Relaxed point defects in Si4O7 (C2/c)

Each is one defect in a periodic cell, named by the atoms that it adds and removes. Nearby atoms may have rearranged, and its site needn't be the most stable one. Unless it was free, the lattice is the bulk crystal's, which may come from another functional.

One interstitial Na atom (NaO56Si32, charge -1), loosely relaxed in r2SCAN:
89
Lattice="-6.5871 5.7923 -5.9566 -6.5871 -5.7923 -5.9566 -7.0538 5.7923 6.3081" pbc="T T T"
O -12.798 1.086 -9.944
O -10.463 1.519 -9.08
Si -11.97 1.882 -8.785
O -14.691 2.44 -8.784
O -11 -1.011 -7.827
O -12.544 1.378 -7.36
O -10.844 4.703 -6.96
Si -9.273 0.971 -6.606
Si -7.13 4.778 -6.375
Si -10.539 -1.036 -6.241
Si -14.053 4.803 -6.165
O -6.845 -3.389 -6.085
O -10.1 2.347 -6.1
O -9.699 -2.434 -6.044
O -7.77 1.284 -6.001
O -14.846 1.407 -6.045
Si -13.292 1.857 -6.009
O -13.15 3.465 -5.889
Si -6.746 -1.789 -5.816
Si -10.136 3.914 -5.756
O -8.577 4.445 -5.645
Si -17.013 4.024 -5.519
O -15.456 4.442 -5.41
O -5.575 1.168 -4.846
O -12.558 1.186 -4.743
O -7.54 -1.349 -4.475
Na -7.898 2.753 -4.454
O -15.802 6.913 -4.394
O -10.84 4.26 -4.336
O -17.815 4.466 -4.17
O -12.605 6.809 -3.845
O -9.329 1.059 -3.659
O -6.527 4.311 -3.306
O -9.901 -1.504 -3.23
Si -5.54 1.074 -3.212
Si -4.921 3.991 -3.157
Si -8.924 6.862 -3.196
Si -8.315 -1.757 -3.115
Si -12.347 1.033 -3.137
O -13.199 4.311 -3.109
Si -11.643 3.905 -2.958
O -5.494 -2.29 -2.947
O -4.672 2.419 -2.858
O -15.55 3.348 -2.651
Si -15.909 6.841 -2.676
Si -4.492 -1.04 -2.614
O -6.989 1.419 -2.551
O -11.513 2.333 -2.607
Si -11.933 7.558 -2.591
Si -11.283 -1.072 -2.494
O -13.817 1.328 -2.472
Si -15.374 1.755 -2.483
O -8.74 3.356 -2.505
O -10.376 7.15 -2.515
O -14.973 8.238 -2.478
Si -8.649 1.669 -2.405
Si -14.656 4.723 -2.43
Si -7.857 4.726 -2.398
O -7.739 -0.982 -1.817
O -11.011 4.712 -1.702
O -2.486 1.222 -1.489
O -12.619 7.02 -1.222
O -9.231 1.222 -0.972
O -11.052 -1.05 -0.87
O -14.412 4.727 -0.797
O -7.453 4.828 -0.836
O -4.816 1.303 -0.19
Si -3.26 1.757 -0.164
Si -10.801 4.728 -0.085
Si -13.306 7.553 0.117
O -7.055 2.448 0.199
O -10.571 8.209 0.242
O -13.323 9.189 0.238
O -11.567 1.312 0.292
Si -10.005 1.775 0.34
O -9.929 3.406 0.311
Si -6.277 1.048 0.507
Si -6.885 4.032 0.451
O -5.325 4.447 0.595
O -12.244 4.459 0.627
Si -9.703 6.855 0.589
Si -13.113 1.051 0.697
O -2.563 1.095 1.145
O -7.747 4.466 1.751
O -9.5 6.844 2.198
O -10.115 4.411 2.991
Si -8.543 3.992 3.088
O -5.595 3.357 3.233
O -7.864 4.808 4.309

One interstitial Na atom (NaO56Si32, atomic moments summing to 0.4 μB), loosely relaxed in r2SCAN:
89
Lattice="-6.5871 5.7923 -5.9566 -6.5871 -5.7923 -5.9566 -7.0538 5.7923 6.3081" pbc="T T T"
O -12.517 1.029 -9.991
O -14.653 2.416 -8.883
O -10.276 1.367 -8.707
Si -11.832 1.767 -8.717
O -10.857 -1.049 -7.706
O -12.568 1.258 -7.367
O -10.795 4.703 -6.991
O -17.572 4.765 -6.726
Si -7.168 4.805 -6.424
O -7.875 1.586 -6.192
Si -10.625 -1.036 -6.05
O -14.891 1.418 -6.146
Si -13.959 4.697 -6.088
Si -13.309 1.752 -6.012
O -6.935 -3.332 -5.938
O -9.677 -2.404 -5.877
O -10.285 2.365 -5.898
O -13.074 3.347 -5.812
Si -6.723 -1.738 -5.739
Si -9.367 0.975 -5.67
Si -10.158 3.959 -5.711
O -8.567 4.404 -5.632
Si -16.968 4.007 -5.432
O -15.383 4.363 -5.355
O -5.727 1.2 -4.889
O -12.751 0.977 -4.715
O -7.481 -1.232 -4.394
Na -7.498 2.932 -4.425
O -10.888 4.479 -4.35
O -17.727 4.478 -4.066
O -9.14 1.146 -3.994
O -12.587 6.908 -3.868
Si -5.552 1.051 -3.265
O -6.434 4.377 -3.163
Si -8.937 6.857 -3.213
Si -8.236 -1.771 -3.058
O -9.794 -1.345 -3.095
Si -12.394 1.029 -3.128
O -13.262 4.427 -3.119
Si -11.698 3.993 -3.021
Si -4.829 4.005 -3.042
Si -15.862 6.798 -2.999
O -5.41 -2.416 -2.92
O -11.512 2.387 -2.882
O -4.684 2.391 -2.891
O -8.736 3.379 -2.698
O -14.988 8.147 -2.666
Si -4.496 -1.091 -2.634
O -7.017 1.392 -2.593
Si -8.624 1.731 -2.59
O -15.547 3.389 -2.569
Si -11.904 7.612 -2.598
O -10.357 7.173 -2.487
Si -11.226 -1.022 -2.39
Si -15.358 1.784 -2.437
Si -7.861 4.763 -2.416
O -13.787 1.384 -2.334
Si -14.672 4.75 -2.328
O -7.6 -1.064 -1.748
O -11.079 4.701 -1.703
O -2.496 1.271 -1.46
O -9.415 1.216 -1.298
O -12.637 7.061 -1.261
O -7.643 4.751 -0.825
O -14.323 4.805 -0.742
O -4.839 1.347 -0.235
Si -3.276 1.801 -0.13
Si -10.802 4.731 -0.094
O -11.699 1.405 -0.01
Si -13.354 7.638 0.038
Si -10.125 1.768 0.063
O -7.253 2.283 0.131
O -9.928 3.372 0.188
O -13.243 9.287 0.181
O -10.591 8.198 0.322
Si -7.031 3.879 0.393
Si -6.266 1.018 0.487
O -5.469 4.139 0.493
Si -9.686 6.854 0.598
Si -13.148 1.092 0.654
O -12.203 4.45 0.7
O -2.611 1.035 1.141
O -9.465 1.027 1.328
O -7.804 4.385 1.712
O -9.39 6.863 2.203
O -10.151 4.372 2.907
Si -8.594 3.941 3.034
O -5.517 3.419 3.278
O -7.953 4.752 4.268

One interstitial Na atom (NaO112Si64, charge +1), relaxed in r2SCAN:
177
Lattice="-3.6436 -11.5845 6.2202 -3.6436 11.5845 6.2202 -13.6409 0 0.3515" pbc="T T T"
O -2.649 1.046 1.174
O -9.478 1.067 1.331
O -4.29 -1.297 1.637
O -11.187 -1.295 1.825
Na -14.55 -2.859 1.911
O -5.993 1.067 2.129
O -12.839 1.043 2.288
Si -2.402 1.077 2.784
O -3.26 4.415 2.79
Si -5.807 -4.732 2.861
O -6.662 -1.39 2.852
Si -9.217 1.057 2.938
Si -1.691 4.013 2.886
Si -12.615 -4.748 3.035
Si -5.095 -1.792 2.964
O -10.078 4.403 2.963
O -4.9 -3.394 3.146
O -13.498 -1.381 3.133
Si -8.51 3.999 3.064
Si -11.9 -1.778 3.197
O -8.325 2.397 3.237
O -11.753 -3.388 3.34
O -8.98 -2.393 3.324
O -2.126 -2.397 3.312
O -5.568 3.404 3.259
Si -5.381 1.803 3.428
O -15.142 2.41 3.406
O -12.387 3.393 3.41
Si -8.788 -3.995 3.503
O -3.811 1.401 3.531
Si -4.674 4.745 3.536
O -7.219 -4.396 3.607
Si -8.08 -1.05 3.597
Si -12.206 1.791 3.581
O -10.639 1.38 3.677
Si -11.489 4.729 3.715
O -14.05 -4.382 3.769
Si -15.644 -4.033 3.805
Si -14.905 -0.999 3.931
O -4.473 -1.059 4.262
O -7.893 -6.86 4.36
O -7.89 4.731 4.367
O -14.708 -6.827 4.535
O -11.286 -1.049 4.486
O -14.705 4.736 4.536
O -2.712 7.014 4.591
O -9.568 -4.506 4.831
O -6.146 1.29 4.761
O -12.985 1.292 4.915
O -9.553 7.078 4.852
O -4.415 -6.849 5.145
O -16.408 -4.57 5.089
O -4.412 4.757 5.147
O -7.811 -1.055 5.2
O -11.231 -6.854 5.315
O -11.23 4.722 5.321
O -14.615 -1.002 5.51
Si -4.216 10.584 5.753
O -5.096 -4.399 5.894
Si -4.221 -1.047 5.873
O -5.07 7.203 5.911
Si -3.476 7.55 5.876
O -8.486 -10.204 5.998
Si -7.633 -6.855 5.966
O -8.486 1.389 5.993
Si -7.634 4.722 5.971
Si -6.92 -9.793 6.097
Si -14.447 -6.839 6.146
O -11.904 -4.403 6.069
Si -11.013 -1.051 6.095
Si -6.919 1.793 6.094
Si -14.444 4.748 6.141
O -11.901 7.188 6.075
Si -11.041 10.534 6.085
O -15.309 -10.183 6.156
Si -10.333 -4.002 6.168
O -15.329 1.422 6.152
Si -10.332 7.59 6.179
Si -13.739 -9.782 6.255
O -3.98 -9.175 6.273
O -6.736 -8.191 6.269
O -7.402 -3.397 6.333
O -10.131 -2.404 6.347
Si -13.754 1.804 6.252
O -3.98 2.423 6.282
O -6.729 3.397 6.269
O -7.367 8.196 6.341
O -10.798 -9.188 6.447
O -13.552 -8.18 6.423
Si -3.789 -7.572 6.444
Si -17.182 -3.993 6.401
O -13.561 3.404 6.433
Si -3.789 4.023 6.446
O -16.992 9.187 6.368
O -10.14 9.192 6.357
O -14.2 -3.384 6.543
O -16.969 -2.393 6.522
Si -7.201 -1.796 6.494
O -10.796 2.39 6.454
O -14.221 8.19 6.537
Si -7.216 9.805 6.487
Si -10.612 -7.586 6.618
Si -6.516 -4.74 6.622
O -5.634 -1.391 6.614
Si -10.61 3.993 6.621
Si -6.504 6.837 6.646
O -5.618 10.202 6.561
Si -9.905 -10.526 6.744
O -9.044 -7.182 6.718
O -9.042 4.404 6.725
Si -14.027 9.793 6.718
Si -13.311 -4.735 6.83
Si -13.989 -1.791 6.773
Si -9.894 1.057 6.75
Si -13.313 6.853 6.822
O -12.459 10.193 6.831
Si -16.72 -10.507 6.898
O -15.86 -7.17 6.892
O -12.421 -1.393 6.851
Si -16.735 1.072 6.906
O -15.867 4.462 6.899
O -6.296 1.06 7.39
O -9.716 -4.736 7.467
O -13.138 1.064 7.547
O -9.706 6.857 7.474
O -16.572 6.964 7.641
O -16.539 -4.724 7.679
O -4.562 -7.064 7.774
O -7.988 -1.284 7.813
O -4.561 4.55 7.775
O -11.383 -7.077 7.951
O -11.382 4.506 7.951
O -14.774 -1.285 8.091
O -6.225 -4.724 8.222
O -6.191 6.964 8.26
O -13.049 -4.734 8.434
O -9.626 1.064 8.356
O -13.058 6.856 8.429
O -16.469 1.059 8.511
O -10.346 -1.393 9.044
Si -6.029 1.072 8.995
O -6.897 4.463 9.002
Si -9.454 -4.735 9.071
Si -8.778 -1.791 9.128
Si -5.334 4.024 9.104
Si -12.87 1.057 9.153
O -13.723 4.403 9.176
Si -16.248 -4.74 9.279
O -17.13 -1.392 9.288
Si -12.154 3.993 9.281
O -8.565 -3.384 9.357
O -5.796 -2.393 9.381
Si -15.563 -1.796 9.409
O -11.969 2.391 9.449
Si -5.582 -3.993 9.5
O -9.201 3.403 9.468
O -15.361 -3.397 9.569
O -12.634 -2.403 9.56
O -18.785 2.424 9.621
O -16.036 3.397 9.633
Si -12.432 -4.002 9.734
Si -9.009 1.803 9.651
O -10.861 -4.403 9.832
Si -11.75 -1.05 9.809
O -7.435 1.418 9.752
Si -15.846 1.792 9.808
Si -8.32 4.749 9.76
O -14.278 1.389 9.91
Si -15.13 4.721 9.931
O -17.668 -4.398 10.007
Si -18.542 -1.048 10.029
O -8.16 -1.004 10.396
O -14.955 -1.055 10.703
O -9.779 1.292 10.986
O -16.62 1.29 11.14
O -11.466 -1.048 11.417
O -18.29 -1.058 11.64
